Relaxed surfaces of CdAsP (I212121)

Miller indices refer to the conventional cell with roughly a = 7.5 Å, b = 8.0 Å, c = 4.5 Å. A slab's termination, or an adsorbate's site, needn't be the most stable one. Unless it was free, the lattice is the bulk crystal's, which may come from another functional.

A (121) slab (10 As, 10 Cd and 10 P atoms), relaxed in r2SCAN+rVV10 with the first 8 atoms held:
30
Lattice="5.9985 0 0 -2.9744 8.2943 0 0 0 26.9598" pbc="T T F"
P 3.871 0.945 11.307
Cd 3.363 4.073 12.832
As 1.054 2.647 13.007
As 0.082 6.235 13.315
Cd 5.258 0.662 13.49
P 2.389 6.359 13.605
P -0.379 4.101 14.128
Cd -0.887 7.229 15.653
As 0.456 4.74 6.89
As -0.433 8.28 7.557
Cd 2.722 5.705 7.749
P 4.843 0.047 7.922
Cd -0.397 2.5 7.917
P -0.815 6.092 8.327
Cd 1.683 0.913 9.898
As 2.327 7.813 10.167
As 4.318 3.087 10.496
Cd 0.521 5.8 10.531
P 0.629 3.199 10.791
As 2.778 5.803 15.815
As 4.752 1.047 16.189
Cd 1.247 3.665 16.198
P 1.044 1.135 16.591
P 1.308 7.205 16.986
Cd 3.828 2.001 18.547
As 1.453 0.587 18.846
Cd 3.078 6.648 18.807
P 2.498 4.179 18.89
As 0.471 4.069 19.707
P -0.062 1.887 20.008

A (110) slab (12 As, 12 Cd and 12 P atoms), relaxed in r2SCAN+rVV10:
36
Lattice="4.5803 0 0 0 11.0882 0 0 0 30.9614" pbc="T T F"
Cd 1.765 6.458 7.738
As 1.079 2.167 8.795
P 2.384 0.257 8.924
As 3.55 7.887 8.929
P 4.419 5.713 9.091
Cd 2.786 3.784 9.962
Cd 0.734 9.804 10.082
P 0.053 2.274 10.898
P 2.245 7.828 10.883
As 3.4 0.285 11.032
As 1.144 5.76 11.048
Cd 1.675 1.472 12.74
Cd 3.961 7.031 12.698
As 3.427 2.707 14.426
As 1.142 8.257 14.365
P 2.279 6.226 14.506
P 4.576 0.689 14.568
Cd 0.603 4.484 15.481
Cd 2.891 10.028 15.481
P 4.576 8.278 16.393
P 2.279 2.741 16.455
As 3.427 6.261 16.535
As 1.142 0.71 16.596
Cd 1.675 7.495 18.221
Cd 3.961 1.936 18.264
As 1.144 3.208 19.914
As 3.4 8.682 19.929
P 2.245 1.139 20.079
P 0.053 6.693 20.063
Cd 0.734 10.251 20.88
Cd 2.786 5.183 20.999
P 4.419 3.254 21.871
As 3.55 1.08 22.032
P 2.384 8.71 22.037
As 1.079 6.8 22.166
Cd 1.765 2.509 23.224

A (100) slab (16 As, 16 Cd and 16 P atoms), relaxed in r2SCAN+rVV10 with the first 18 atoms held:
48
Lattice="8.1416 0 0 0 9.1606 0 0 0 27.9632" pbc="T T F"
As 0 1.145 12.426
As 0 5.725 12.426
Cd 2.035 2.901 12.836
Cd 6.106 3.969 12.836
Cd 2.035 7.481 12.836
Cd 6.106 8.55 12.836
As 4.071 1.145 13.246
As 4.071 5.725 13.246
P 2.676 0 14.718
P 5.466 2.29 14.718
P 2.676 4.58 14.718
P 5.466 6.87 14.718
As 4.071 3.435 16.189
As 4.071 8.016 16.189
Cd 6.106 0.611 16.599
Cd 2.035 1.679 16.599
Cd 6.106 5.191 16.599
Cd 2.035 6.26 16.599
P 3.055 0.492 6.9
P 5.085 6.377 6.898
P 4.804 1.753 7.353
P 3.336 5.117 7.354
As 4.071 8.014 8.218
As 4.07 3.434 8.856
Cd 1.963 1.646 8.967
Cd 6.175 5.225 8.968
Cd 6.108 0.535 9.176
Cd 2.031 6.335 9.176
As 8.14 3.435 9.475
As 0 8.016 9.512
P 1.413 0.012 10.956
P 6.755 2.294 10.954
P 1.385 4.576 10.953
P 6.728 6.859 10.955
As 8.075 3.399 16.945
As 0.093 8.009 17.132
P 6.666 2.294 18.492
P 1.315 4.484 18.46
P 6.815 6.81 18.518
P 1.346 0.224 18.601
Cd 5.37 8.707 19.46
As 8.095 5.581 20.013
As 7.964 1.183 20.058
Cd 5.751 4.097 20.177
As 2.897 8.926 20.298
Cd 2.093 2.784 20.444
Cd 2.733 6.34 20.684
As 3.758 4.256 21.772

A (211) slab (10 As, 10 Cd and 10 P atoms), relaxed in r2SCAN+rVV10 with the first 9 atoms held:
30
Lattice="5.9985 0 0 -2.222 8.5442 0 0 0 26.7701" pbc="T T F"
P -1.582 8.363 11.215
Cd 0.675 7.075 11.365
As 3.457 1.737 12.667
Cd 3.503 5.171 13.373
As -2.042 7.851 13.439
P 1.649 8.155 13.522
P 4.89 3.047 13.953
Cd 1.148 1.76 14.103
As 1.708 4.965 15.405
As 4.591 3.956 7.014
P 5.075 1.774 7.443
As 1.124 1.582 8.194
P 0.09 5.18 8.284
Cd -0.879 7.521 8.3
Cd 2.41 3.941 8.542
As 2.929 7.114 9.892
As -0.372 4.703 10.543
P 3.321 4.98 10.743
Cd -0.502 2.058 10.782
As 4.429 2.527 16.167
Cd 1.664 8.371 16.173
P 2.113 2.827 16.26
P 3.137 6.263 16.7
Cd -0.551 5.026 16.955
As 0.053 8.195 18.334
Cd 2.953 3.165 18.853
Cd 5.751 0.036 19.008
As 2.633 5.798 18.956
P 0.333 6.006 19.143
P 3.561 0.93 19.827

A (010) slab (16 As, 16 Cd and 16 P atoms), relaxed in r2SCAN+rVV10 with the first 18 atoms held:
48
Lattice="7.5275 0 0 0 9.1606 0 0 0 29.2681" pbc="T T F"
P 5.646 2.29 12.656
P 5.646 6.87 12.656
Cd 3.764 0.611 13.296
Cd 0 3.969 13.296
Cd 3.764 5.191 13.296
Cd 0 8.55 13.296
P 1.882 2.29 13.937
P 1.882 6.87 13.937
As 0.41 1.145 15.332
As 3.354 3.435 15.332
As 0.41 5.725 15.332
As 3.354 8.016 15.332
P 1.882 0 16.727
P 1.882 4.58 16.727
Cd 3.764 1.679 17.367
Cd 0 2.901 17.367
Cd 3.764 6.26 17.367
Cd 0 7.481 17.367
As 0.699 1.503 6.904
As 3.044 7.658 6.906
As 2.705 2.931 7.246
As 1.04 6.219 7.232
P 1.877 0.007 8.214
P 1.88 4.584 8.688
Cd 7.385 2.859 9.062
Cd 3.899 6.31 9.062
Cd 3.786 1.617 9.281
Cd 7.491 7.534 9.263
P 5.645 0 9.91
P 5.644 4.585 9.867
As 7.137 1.167 11.266
As 4.172 3.441 11.259
As 7.121 5.723 11.26
As 4.155 7.994 11.267
P 5.587 4.552 17.895
P 5.709 9.142 18.116
As 4.049 3.522 19.351
As 7.056 5.584 19.357
As 4.253 7.93 19.433
As 6.969 1.397 19.518
Cd 3.198 0.879 20.686
P 5.637 6.709 20.842
P 5.388 2.407 20.89
Cd 3.45 5.385 21.346
P 0.782 0.91 21.369
Cd 0.047 3.828 21.625
Cd 0.518 7.565 21.799
P 1.485 5.495 22.817
